Relaxed surfaces of InSc8Se6S6 (Pm)

Miller indices refer to the conventional cell with roughly a = 6.6 Å, b = 3.8 Å, c = 19.9 Å, beta = 91.0°. A slab's termination, or an adsorbate's site, needn't be the most stable one. Unless it was free, the lattice is the bulk crystal's, which may come from another functional.

A (101) slab (2 In, 12 S, 16 Sc and 12 Se atoms), relaxed in r2SCAN with the first 15 atoms held:
42
Lattice="3.7599 0 0 0 20.9009 0 0 0 27.0044" pbc="T T F"
S 0 18.034 11.338
Se 1.88 6.784 11.562
In 0 9.39 11.989
Sc 1.88 19.769 11.975
Se 1.88 11.906 12.273
Se 0 0.715 12.452
Sc 0 13.682 12.907
S 1.88 15.446 13.351
S 0 4.372 13.654
Sc 1.88 6.152 14.122
Se 1.88 19.105 14.553
Se 0 7.913 14.75
Sc 0 0.055 15.028
Se 0 13.054 15.444
S 1.88 1.791 15.667
S 0 2.225 7.536
Sc 1.88 3.874 8.089
Se 1.88 17.063 8.295
Se 0 5.672 8.489
Se 0 11.052 8.98
Sc 0 18.728 8.963
S 1.88 20.518 9.428
Sc 0 1.429 9.846
Sc 1.88 12.535 9.769
S 0 14.5 10.357
S 1.88 3.155 10.516
Sc 1.88 16.196 10.883
Sc 0 5.015 11.051
Sc 1.88 14.818 15.918
Sc 0 3.612 16.102
S 0 16.653 16.496
S 1.88 5.341 16.68
Sc 1.88 18.402 17.147
Sc 0 7.211 17.197
S 0 20.197 17.588
Sc 1.88 1.09 18.041
In 0 11.213 18.005
Se 1.88 8.658 18.236
Se 1.88 14.088 18.545
Se 0 2.758 18.706
Sc 0 15.942 18.903
S 1.88 17.544 19.475

A (201) slab (4 In, 24 S, 32 Sc and 24 Se atoms), relaxed in r2SCAN with the first 36 atoms held:
84
Lattice="3.7599 0 0 0 40.1376 0 0 0 29.4786" pbc="T T F"
S 1.88 15.524 12.213
Se 0 21.759 12.279
Se 1.88 27.892 12.337
S 1.88 1.675 12.391
Se 0 7.866 12.431
S 0 35.702 12.364
Sc 0 3.418 13.039
In 0 30.401 13.163
Sc 1.88 37.309 13.202
Se 1.88 32.843 13.832
S 1.88 5.011 13.903
Se 0 12.837 13.911
S 0 39.042 13.855
Se 1.88 18.954 13.967
S 0 25.186 14.031
Sc 1.88 14.509 14.66
Sc 0 20.709 14.722
Sc 0 34.5 14.732
Sc 1.88 0.52 14.752
Sc 0 6.719 14.815
Sc 1.88 26.873 14.769
S 1.88 36.174 15.443
Se 0 2.271 15.509
Se 1.88 8.405 15.568
S 0 16.214 15.595
S 1.88 22.325 15.622
Se 0 28.515 15.661
Sc 0 24.068 16.269
In 0 10.914 16.393
Sc 1.88 17.821 16.433
Se 1.88 13.355 17.062
S 0 19.554 17.086
S 1.88 25.66 17.134
Se 0 33.487 17.141
Se 1.88 39.604 17.197
S 0 5.698 17.262
Se 0 12.116 7.086
Se 1.88 17.9 7.512
S 0 23.999 7.656
Sc 1.88 13.402 8.295
Sc 0 19.428 8.472
Sc 1.88 25.544 8.451
S 0 15.083 9.148
S 1.88 21.132 9.145
Se 0 27.264 9.118
In 0 10.201 9.229
Sc 0 22.86 9.821
Sc 1.88 16.716 9.932
Se 0 32.524 10.451
Se 1.88 12.134 10.569
S 0 18.363 10.737
S 1.88 24.47 10.743
Se 1.88 38.563 10.728
S 0 4.607 10.882
Sc 0 13.893 11.53
Sc 0 26.229 11.544
Sc 1.88 33.868 11.462
Sc 1.88 20.015 11.558
Sc 0 40.103 11.621
Sc 1.88 6.152 11.676
Sc 0 15.124 17.833
Sc 0 1.202 17.909
Sc 1.88 21.264 17.853
Sc 1.88 35.15 17.896
Sc 1.88 7.404 18.017
Sc 0 27.422 17.962
S 1.88 16.611 18.622
Se 0 22.808 18.747
S 0 36.876 18.739
S 1.88 2.862 18.751
Se 0 9.078 18.891
Se 1.88 28.686 19.217
In 0 31.241 19.381
Sc 0 4.626 19.541
Sc 1.88 38.502 19.653
S 0 0.082 20.331
S 1.88 6.144 20.339
Se 1.88 34.028 20.371
Sc 1.88 1.81 21.011
Sc 0 35.804 21.012
Sc 0 8.006 21.316
S 1.88 37.303 21.818
Se 0 3.318 21.949
Se 1.88 8.917 22.665

A (100) slab (2 In, 12 S, 16 Sc and 12 Se atoms), relaxed in r2SCAN with the first 19 atoms held:
42
Lattice="3.7599 0 0 0 19.7538 0 0 0 28.9374" pbc="T T F"
Se 0 7.61 11.741
S 0 18.29 11.681
Sc 0 13.666 11.803
S 1.88 4.552 12.727
S 1.88 15.201 12.778
Sc 1.88 19.737 12.83
Se 0 1.587 13.863
Sc 0 6.089 13.905
Se 0 12.272 14.014
Se 1.88 7.628 14.923
Sc 1.88 13.799 15.027
Se 1.88 18.297 15.069
Sc 0 0.151 16.101
In 0 9.969 16.148
S 0 4.682 16.152
S 0 15.329 16.227
Sc 1.88 6.225 17.156
Se 1.88 12.268 17.207
S 1.88 1.598 17.253
Se 0 12.667 7.141
Sc 1.88 13.742 8.544
Se 1.88 18.324 8.481
In 0 10.419 8.925
Sc 0 19.702 9.643
S 0 4.657 9.669
S 0 15.256 9.662
S 1.88 1.512 10.631
Se 1.88 12.104 10.574
Sc 1.88 6.042 10.72
Sc 1.88 16.747 10.696
Sc 0 3.111 11.582
Sc 1.88 16.801 17.341
Sc 0 3.247 18.255
Se 0 7.743 18.292
Sc 0 13.89 18.256
S 0 18.375 18.299
Sc 1.88 0.201 19.299
S 1.88 4.619 19.269
S 1.88 15.225 19.28
Se 0 1.563 20.437
Sc 0 6.316 20.519
Se 1.88 7.015 21.986

A (302) slab (5 In, 30 S, 40 Sc and 30 Se atoms), relaxed in r2SCAN with the first 52 atoms held:
105
Lattice="3.7599 0 0 0 60.8731 0 0 0 28.5075" pbc="T T F"
S 0 44.573 11.71
Sc 0 22.783 11.874
Sc 0 53.911 11.916
Se 1.88 7.105 12.005
Se 1.88 38.346 11.976
Se 0 32.235 12.245
Se 0 0.977 12.272
Sc 1.88 16.554 12.369
Sc 1.88 46.297 12.358
S 1.88 55.621 12.537
Sc 0 40.139 12.637
In 0 9.654 12.696
S 1.88 24.419 12.653
S 0 18.319 12.929
Sc 1.88 33.944 12.905
Se 1.88 12.128 13.235
Se 0 47.984 13.161
Sc 0 26.174 13.473
S 1.88 41.8 13.45
Sc 1.88 19.98 13.739
S 0 35.697 13.747
S 0 4.492 13.84
Sc 0 13.83 14.046
Sc 0 43.575 14.004
Se 1.88 27.897 14.135
Se 1.88 59.138 14.106
Se 0 21.769 14.402
Se 0 53.027 14.375
Sc 1.88 6.216 14.488
Sc 1.88 37.346 14.499
S 1.88 15.54 14.667
Sc 0 0.058 14.768
In 0 30.446 14.826
S 1.88 45.212 14.783
Sc 1.88 54.736 15.035
S 0 39.111 15.059
Se 0 7.903 15.291
Se 1.88 32.92 15.365
S 1.88 1.719 15.58
Sc 0 46.966 15.603
Sc 1.88 40.772 15.869
S 0 56.489 15.877
S 0 25.284 15.97
Sc 0 3.494 16.135
Se 1.88 19.057 16.237
Sc 0 34.622 16.176
Se 1.88 48.689 16.265
Se 0 12.946 16.505
Se 0 42.561 16.532
Sc 1.88 27.008 16.618
Sc 1.88 58.138 16.629
S 1.88 36.332 16.797
S 0 2.966 7.537
Se 0 51.949 7.57
Se 1.88 57.732 7.719
Sc 1.88 4.549 8.248
Sc 0 59.309 8.599
Sc 1.88 53.302 8.729
Se 0 6.304 8.822
S 1.88 0.178 9.174
S 0 54.999 9.499
S 0 23.779 9.645
Sc 0 1.94 9.759
Se 1.88 17.662 9.828
In 0 50.148 9.759
Se 0 11.649 9.871
Sc 1.88 56.684 10.199
Sc 1.88 25.392 10.334
S 1.88 3.6 10.594
Sc 0 19.25 10.633
Sc 1.88 13.038 10.816
S 0 58.369 10.918
Se 0 27.113 10.958
Se 1.88 52.112 11.054
Sc 0 5.4 11.299
S 1.88 20.995 11.29
S 0 14.923 11.622
Sc 1.88 60.065 11.642
In 0 51.071 16.793
S 1.88 5.142 16.931
Sc 0 20.826 16.855
Sc 1.88 14.645 17.171
S 0 59.907 17.24
Se 0 28.71 17.431
Sc 0 6.937 17.648
S 1.88 22.524 17.609
Se 1.88 53.742 17.58
Sc 1.88 0.784 17.871
S 0 16.413 17.921
Sc 0 55.542 18.18
Sc 0 24.33 18.303
Se 0 2.38 18.677
Sc 1.88 18.084 18.749
Se 1.88 8.27 18.835
In 0 10.817 18.86
S 1.88 57.079 18.89
S 1.88 25.873 19.02
S 0 19.833 19.331
Se 1.88 13.657 19.702
Sc 1.88 21.594 19.923
Sc 0 27.775 19.9
Sc 0 15.463 20.248
Se 0 23.145 20.781
S 1.88 17.004 20.974
Se 1.88 28.758 21.201
